Relaxed surfaces of CoTi2Al3 (P-4m2)

Miller indices refer to the conventional cell with roughly a = 4.0 Å, c = 10.9 Å. A slab's termination, or an adsorbate's site, needn't be the most stable one. Unless it was free, the lattice is the bulk crystal's, which may come from another functional.

A (001) slab (12 Al, 4 Co and 8 Ti atoms, net moment 0.5 μB), relaxed in r2SCAN with the first 12 atoms held:
24
Lattice="3.992 0 0 0 3.992 0 0 0 35.0567" pbc="T T F"
Al 0 1.996 13.497
Ti 1.996 0 13.559
Co 0 0 15.03
Co 1.996 1.996 15.03
Ti 0 1.996 16.502
Al 1.996 0 16.563
Al 1.996 1.996 18.493
Ti 0 0 18.699
Al 1.996 0 20.61
Al 0 1.996 20.594
Ti 0 0 22.505
Al 1.996 1.996 22.711
Al 1.996 1.996 7.411
Ti 0 0 7.611
Al 1.996 0 9.458
Al 0 1.996 9.454
Ti 0 0 11.368
Al 1.996 1.996 11.569
Ti 1.996 0 24.671
Al 0 1.996 24.659
Co 0 0 26.213
Co 1.996 1.996 26.233
Ti 0 1.996 27.642
Al 1.996 0 27.659

A (113) slab (60 Al, 20 Co and 40 Ti atoms), relaxed in r2SCAN:
120
Lattice="5.6456 0 0 0 27.9919 0 0 0 24.1569" pbc="T T F"
Al 1.452 5.627 7.306
Al 4.274 19.623 7.306
Ti 4.222 5.447 7.355
Al 5.628 7.992 7.394
Ti 1.399 19.443 7.355
Al 2.805 21.988 7.394
Al 1.376 10.4 7.526
Al 4.224 10.427 7.471
Al 1.401 24.423 7.471
Al 4.199 24.396 7.526
Co 0.142 3.528 7.642
Co 2.737 3.495 7.588
Co 2.965 17.524 7.642
Co 5.56 17.491 7.588
Al 1.422 1.358 7.7
Ti 2.83 8.035 7.711
Al 2.777 12.95 7.681
Al 4.244 15.354 7.7
Ti 0.007 22.031 7.711
Al 5.6 26.946 7.681
Ti 4.243 1.495 7.764
Ti 5.622 12.81 7.786
Ti 1.421 15.491 7.764
Ti 2.799 26.806 7.786
Ti 1.418 3.729 9.58
Al 4.239 3.783 9.587
Ti 4.241 17.725 9.58
Al 1.416 17.779 9.587
Co 2.843 1.68 9.747
Al 2.825 6.185 9.688
Co 0.02 15.676 9.747
Al 0.002 20.181 9.688
Co 5.633 1.697 9.75
Ti 5.617 6.318 9.792
Co 2.81 15.693 9.75
Ti 2.794 20.314 9.792
Al 1.39 8.727 9.852
Al 4.258 8.735 9.853
Ti 2.814 11.088 9.935
Al 1.435 22.73 9.853
Al 4.213 22.723 9.852
Ti 5.637 25.084 9.935
Al 0.002 11.213 10.017
Al 1.424 13.625 10.032
Ti 4.241 13.651 10.049
Al 2.825 25.209 10.017
Ti 1.418 27.647 10.049
Al 4.247 27.621 10.032
Ti 4.241 2.022 11.806
Al 1.417 2.06 11.839
Ti 1.418 16.018 11.806
Al 4.24 16.056 11.839
Al 0.001 4.477 11.909
Al 2.824 18.473 11.909
Ti 2.83 4.629 12.025
Ti 0.007 18.625 12.025
Co 0.003 0 12.078
Co 2.819 0 12.078
Al 1.405 6.988 12.076
Al 4.228 7.008 12.08
Ti 0.007 9.367 12.132
Co 2.825 13.996 12.078
Co 5.642 13.996 12.078
Al 1.405 21.004 12.08
Al 4.228 20.984 12.076
Ti 2.83 23.363 12.132
Al 2.824 9.519 12.248
Al 0.001 23.515 12.248
Al 4.24 11.936 12.318
Al 1.417 25.932 12.318
Ti 1.418 11.974 12.351
Ti 4.241 25.97 12.351
Ti 1.418 0.344 14.107
Al 4.247 0.371 14.125
Al 2.825 2.783 14.14
Ti 4.241 14.34 14.107
Al 1.424 14.367 14.125
Al 0.002 16.779 14.14
Ti 5.637 2.908 14.222
Ti 2.814 16.904 14.222
Al 1.435 5.261 14.304
Al 4.213 5.268 14.305
Al 1.39 19.264 14.305
Al 4.258 19.257 14.304
Ti 2.794 7.678 14.365
Co 0.02 12.316 14.41
Co 2.81 12.299 14.407
Ti 5.617 21.674 14.365
Co 2.843 26.312 14.41
Co 5.633 26.295 14.407
Al 0.002 7.811 14.469
Al 2.825 21.807 14.469
Al 1.416 10.213 14.57
Ti 4.241 10.267 14.577
Al 4.239 24.209 14.57
Ti 1.418 24.263 14.577
Ti 2.799 1.186 16.371
Ti 0.007 5.961 16.446
Ti 1.421 12.501 16.393
Ti 5.622 15.182 16.371
Ti 2.83 19.957 16.446
Ti 4.243 26.496 16.393
Al 5.6 1.046 16.476
Co 2.965 10.468 16.515
Al 4.244 12.638 16.457
Al 2.777 15.042 16.476
Co 0.142 24.464 16.515
Al 1.422 26.634 16.457
Al 4.199 3.596 16.631
Co 5.56 10.501 16.569
Al 1.376 17.592 16.631
Co 2.737 24.496 16.569
Al 1.401 3.569 16.686
Al 4.224 17.565 16.686
Al 2.805 6.004 16.763
Ti 1.399 8.549 16.802
Al 5.628 20 16.763
Ti 4.222 22.545 16.802
Al 4.274 8.369 16.85
Al 1.452 22.365 16.85

A (100) slab (36 Al, 12 Co and 24 Ti atoms), relaxed in r2SCAN with the first 24 atoms held:
72
Lattice="3.992 0 0 0 22.2866 0 0 0 24.6801" pbc="T T F"
Co 0 0 11.342
Ti 1.996 1.471 11.342
Ti 0 3.668 11.342
Al 1.996 5.564 11.342
Ti 0 7.475 11.342
Al 1.996 9.61 11.342
Co 0 11.143 11.342
Ti 1.996 12.615 11.342
Ti 0 14.812 11.342
Al 1.996 16.707 11.342
Ti 0 18.618 11.342
Al 1.996 20.754 11.342
Co 1.996 0 13.338
Al 0 1.533 13.338
Al 1.996 3.463 13.338
Al 0 5.579 13.338
Al 1.996 7.68 13.338
Ti 0 9.672 13.338
Co 1.996 11.143 13.338
Al 0 12.676 13.338
Al 1.996 14.606 13.338
Al 0 16.723 13.338
Al 1.996 18.824 13.338
Ti 0 20.815 13.338
Al 1.996 5.619 7.312
Al 1.996 9.607 7.328
Al 1.996 16.762 7.312
Al 1.996 20.75 7.328
Ti 1.996 1.413 7.38
Ti 0 3.623 7.445
Co 0 11.054 7.433
Ti 1.996 12.557 7.38
Ti 0 14.766 7.445
Co 0 22.198 7.433
Ti 0 7.583 7.458
Ti 0 18.726 7.458
Co 1.996 0.025 9.331
Al 0 1.519 9.323
Al 1.996 3.475 9.336
Al 0 5.579 9.337
Co 1.996 11.168 9.331
Al 0 12.663 9.323
Al 1.996 14.619 9.336
Al 0 16.723 9.337
Al 1.996 7.655 9.352
Ti 0 9.66 9.355
Al 1.996 18.798 9.352
Ti 0 20.803 9.355
Ti 0 3.672 15.329
Al 1.996 5.59 15.331
Ti 0 7.508 15.305
Ti 0 14.815 15.329
Al 1.996 16.733 15.331
Ti 0 18.651 15.305
Ti 1.996 1.462 15.382
Al 1.996 9.608 15.352
Co 0 11.083 15.382
Ti 1.996 12.606 15.382
Al 1.996 20.752 15.352
Co 0 22.226 15.382
Al 1.996 3.549 17.222
Al 1.996 14.692 17.222
Co 1.996 0.009 17.347
Al 0 1.505 17.323
Al 0 5.63 17.343
Al 1.996 7.669 17.262
Ti 0 9.613 17.348
Co 1.996 11.152 17.347
Al 0 12.648 17.323
Al 0 16.774 17.343
Al 1.996 18.812 17.262
Ti 0 20.757 17.348

A (112) slab (60 Al, 20 Co and 40 Ti atoms), relaxed in r2SCAN:
120
Lattice="5.6456 0 0 0 24.9836 0 0 0 27.2903" pbc="T T F"
Co 2.785 0.092 7.414
Co 0.103 0.118 7.462
Al 1.443 10.427 7.888
Al 1.444 23.045 7.896
Ti 4.253 23.174 7.938
Ti 4.235 10.543 7.979
Al 5.6 8.078 8.245
Al 5.597 20.633 8.25
Ti 2.816 7.98 8.369
Ti 2.793 20.507 8.382
Al 4.203 5.533 8.502
Al 1.393 5.553 8.47
Al 1.388 18.093 8.494
Al 4.182 18.071 8.548
Al 2.772 3.121 8.795
Al 2.779 15.673 8.859
Ti 5.637 3.216 9.087
Ti 5.629 15.772 9.148
Ti 1.375 13.133 9.18
Al 4.249 13.29 9.225
Ti 1.401 0.656 9.308
Al 4.244 0.75 9.297
Co 0.003 11.227 9.761
Co 2.864 11.244 9.774
Co 2.865 23.684 9.864
Co 5.645 23.68 9.861
Al 4.261 9.202 10.424
Ti 1.441 9.222 10.45
Ti 1.422 21.729 10.468
Al 4.246 21.692 10.462
Ti 0.006 6.66 10.765
Al 2.827 6.788 10.82
Ti 5.631 19.181 10.793
Al 2.822 19.313 10.858
Al 1.44 4.329 11.094
Al 4.233 4.334 11.108
Al 4.208 16.846 11.145
Al 1.421 16.85 11.141
Al 5.637 14.31 11.417
Al 0.007 1.832 11.465
Ti 2.838 1.99 11.537
Ti 2.792 14.476 11.502
Al 1.413 11.947 11.753
Ti 4.233 11.887 11.751
Al 1.426 24.418 11.832
Ti 4.252 24.373 11.798
Co 0.007 9.946 12.34
Co 2.826 9.961 12.345
Co 0.008 22.414 12.402
Co 2.826 22.427 12.408
Al 1.422 7.937 12.943
Ti 4.246 7.987 12.962
Al 1.421 20.424 12.988
Ti 4.239 20.478 13.014
Ti 2.835 5.385 13.246
Al 0.009 5.571 13.334
Ti 2.817 17.884 13.286
Al 5.641 18.065 13.381
Al 1.424 3.063 13.646
Al 4.247 3.05 13.646
Al 4.22 15.541 13.646
Al 1.398 15.555 13.643
Al 2.818 13.032 13.908
Al 2.832 0.542 13.957
Ti 0.012 0.728 14.046
Ti 5.64 13.213 14.004
Ti 1.416 10.619 14.276
Al 4.244 10.672 14.301
Ti 1.423 23.11 14.329
Al 4.245 23.16 14.348
Co 0.003 8.669 14.883
Co 2.831 8.683 14.888
Co 0.003 21.136 14.945
Co 2.83 21.15 14.95
Ti 1.429 6.724 15.493
Al 4.249 6.679 15.46
Al 4.236 19.149 15.537
Ti 1.41 19.209 15.538
Ti 0.015 4.123 15.755
Al 2.83 4.282 15.827
Ti 5.615 16.62 15.787
Al 2.814 16.787 15.873
Al 4.244 14.247 16.148
Al 1.386 14.251 16.145
Al 1.41 1.779 16.184
Al 4.262 1.784 16.197
Al 5.644 11.785 16.431
Ti 2.808 11.916 16.496
Al 0.003 24.308 16.47
Ti 2.828 24.436 16.525
Al 1.423 9.406 16.828
Ti 4.245 9.369 16.822
Ti 4.264 21.875 16.84
Al 1.438 21.895 16.866
Co 0.042 7.413 17.427
Co 2.822 7.417 17.43
Co 0.041 19.852 17.516
Co 2.826 19.869 17.528
Al 1.42 5.364 17.994
Ti 4.224 5.458 17.985
Ti 2.807 15.325 18.141
Al 1.426 17.807 18.065
Ti 4.198 17.963 18.109
Ti 2.813 2.897 18.204
Al 5.602 15.424 18.43
Al 5.593 2.992 18.497
Al 1.359 13.026 18.741
Al 1.38 0.58 18.79
Al 4.215 0.56 18.821
Al 4.211 13.004 18.795
Ti 5.616 10.591 18.907
Ti 5.638 23.116 18.922
Al 2.774 10.464 19.04
Al 2.777 23.018 19.045
Ti 1.412 20.553 19.311
Ti 1.429 7.924 19.352
Al 4.266 8.054 19.395
Al 4.265 20.668 19.402
Co 2.925 5.997 19.83
Co 5.607 6.023 19.877
